Relaxed structures: I4/mmm Mn2Au(001) on Fm-3m PtIn2(111)

5 cells of Mn2Au(001) on 3 of PtIn2(111), with [1-10] along [10-1]; the film is strained by +0.4% and −3.4% in the plane and +1.7% along its normal. The learned potential PET-MAD placed the film on the substrate, for up to three pairs of terminations. DFT then relaxed up to 6 Å on each side of the interface, with the rest of the substrate held and the rest of the film rigid, and the same atoms of each slab alone.

The interface (15 Au, 24 In, 30 Mn and 12 Pt atoms), relaxed in r2SCAN+rVV10:
81
Lattice="4.5161 0 0 -2.2581 11.7332 0 0 0 40.32" pbc="T T F"
In 0.005 2.608 7.132
In 2.264 6.519 7.132
In 0.005 10.43 7.132
Pt 0.005 0 7.967
Pt 2.264 3.911 7.967
Pt 0.005 7.822 7.967
In 2.263 1.305 8.893
In 0.005 5.216 8.893
In 2.263 9.127 8.893
In 0.003 0.002 10.733
In 2.261 3.913 10.733
In 0.003 7.824 10.733
Pt 2.258 1.304 11.65
Pt 0 5.215 11.65
Pt 2.258 9.126 11.65
In 0 2.607 12.572
In 2.258 6.519 12.572
In 0 10.43 12.572
In 2.258 1.304 14.415
In 0 5.215 14.415
In 2.258 9.126 14.415
Pt -0.003 2.556 15.297
Pt 2.249 6.553 15.3
Pt -0.012 10.446 15.435
In 2.254 3.882 16.17
In -0.001 7.878 16.367
In 2.247 11.677 16.376
In 2.279 6.41 17.924
In 0.025 2.414 18.01
In -0.002 10.577 18.331
Pt 2.284 3.79 18.891
In 0.039 7.99 19.622
In 2.293 1.373 20.021
In 0.028 4.549 20.119
Pt 2.289 11.319 20.163
Pt 2.295 6.343 20.539
Mn 0.034 10.76 21.499
Mn 2.295 8.768 21.554
Mn 0.037 1.735 21.712
Mn 2.292 3.951 21.756
Mn 0.038 6.499 21.953
Mn 2.295 11.057 22.974
Mn 2.297 1.617 23.066
Mn 0.036 4.021 23.126
Mn 0.038 8.721 23.119
Mn 2.297 6.375 23.196
Au 0.04 1.643 24.542
Au 0.038 11.043 24.514
Au 2.295 3.974 24.571
Au 0.039 6.357 24.641
Au 2.296 8.736 24.556
Mn 2.297 1.641 26.015
Mn 0.038 3.987 26.027
Mn 2.297 6.351 26.041
Mn 0.039 8.709 26.027
Mn 2.296 11.05 26.002
Mn 0.039 1.653 27.386
Mn 2.297 4 27.386
Mn 0.039 6.347 27.386
Mn 2.297 8.693 27.386
Mn 0.039 11.04 27.386
Au 2.297 1.653 28.836
Au 0.039 4 28.836
Au 2.297 6.347 28.836
Au 0.039 8.693 28.836
Au 2.297 11.04 28.836
Mn 0.039 1.653 30.286
Mn 2.297 4 30.286
Mn 0.039 6.347 30.286
Mn 2.297 8.693 30.286
Mn 0.039 11.04 30.286
Mn 2.297 1.653 31.683
Mn 0.039 4 31.683
Mn 2.297 6.347 31.683
Mn 0.039 8.693 31.683
Mn 2.297 11.04 31.683
Au 0.039 1.653 33.133
Au 2.297 4 33.133
Au 0.039 6.347 33.133
Au 2.297 8.693 33.133
Au 0.039 11.04 33.133

The strained slab of I4/mmm Mn2Au(001) alone (15 Au and 30 Mn atoms), relaxed in r2SCAN+rVV10:
45
Lattice="4.5161 0 0 -2.2581 11.7332 0 0 0 25.6" pbc="T T F"
Mn 0.043 1.619 7.087
Mn 2.302 3.966 7.087
Mn 0.044 6.313 7.087
Mn 2.302 8.659 7.087
Mn 0.043 11.006 7.087
Mn 2.302 1.62 8.443
Mn 0.044 3.966 8.443
Mn 2.302 6.313 8.443
Mn 0.044 8.659 8.443
Mn 2.302 11.006 8.443
Au 0.043 1.619 9.942
Au 2.302 3.966 9.942
Au 0.043 6.313 9.942
Au 2.302 8.659 9.942
Au 0.043 11.006 9.942
Mn 2.302 1.619 11.399
Mn 0.043 3.966 11.399
Mn 2.302 6.313 11.399
Mn 0.043 8.659 11.399
Mn 2.302 11.006 11.399
Mn 0.043 1.619 12.774
Mn 2.302 3.966 12.774
Mn 0.044 6.313 12.774
Mn 2.302 8.659 12.774
Mn 0.043 11.006 12.774
Au 2.302 1.619 14.224
Au 0.043 3.966 14.224
Au 2.302 6.313 14.224
Au 0.043 8.659 14.224
Au 2.302 11.006 14.224
Mn 0.043 1.619 15.674
Mn 2.302 3.966 15.674
Mn 0.044 6.313 15.674
Mn 2.302 8.659 15.674
Mn 0.043 11.006 15.674
Mn 2.302 1.619 17.071
Mn 0.043 3.966 17.071
Mn 2.302 6.313 17.071
Mn 0.043 8.659 17.071
Mn 2.302 11.006 17.071
Au 0.043 1.619 18.521
Au 2.302 3.966 18.521
Au 0.044 6.313 18.521
Au 2.302 8.659 18.521
Au 0.043 11.006 18.521
